Relaxed point defects in WPt2 (Immm)

Each is one defect in a periodic cell, named by the atoms that it adds and removes. Nearby atoms may have rearranged, and its site needn't be the most stable one. Unless it was free, the lattice is the bulk crystal's, which may come from another functional.

One W vacancy (Pt32W15), relaxed in r2SCAN:
47
Lattice="-5.5456 7.9082 0 -5.5456 -7.9082 0 5.5456 0 8.3001" pbc="T T T"
W -5.546 -4.004 0
W -2.773 -3.954 0
W -8.357 0 0
W -5.546 0 0
W -2.734 0 0
W -5.546 4.004 0
W -2.773 3.954 0
Pt -4.161 -5.942 1.352
Pt -6.936 -1.983 1.354
Pt -4.156 -1.983 1.354
Pt -1.385 -1.966 1.352
Pt -6.936 1.983 1.354
Pt -4.156 1.983 1.354
Pt -1.385 1.966 1.352
Pt -4.161 5.942 1.352
Pt -5.546 -3.971 2.795
Pt -2.773 -3.954 2.796
Pt -8.336 0 2.787
Pt -5.546 0 2.774
Pt -2.756 0 2.787
Pt 0 0 2.836
Pt -5.546 3.971 2.795
Pt -2.773 3.954 2.796
W -1.372 -1.976 4.143
W 1.372 -1.976 4.143
W -1.372 1.976 4.143
W 1.372 1.976 4.143
W -6.917 -1.976 4.157
W -4.174 -1.976 4.157
W -6.917 1.976 4.157
W -4.174 1.976 4.157
Pt -2.773 -3.954 5.504
Pt 0 -3.971 5.505
Pt -5.546 0 5.464
Pt -2.79 0 5.513
Pt 0 0 5.526
Pt 2.79 0 5.513
Pt -2.773 3.954 5.504
Pt 0 3.971 5.505
Pt -1.385 -5.942 6.948
Pt -4.161 -1.966 6.948
Pt -1.39 -1.983 6.946
Pt 1.39 -1.983 6.946
Pt -4.161 1.966 6.948
Pt -1.39 1.983 6.946
Pt 1.39 1.983 6.946
Pt -1.385 5.942 6.948
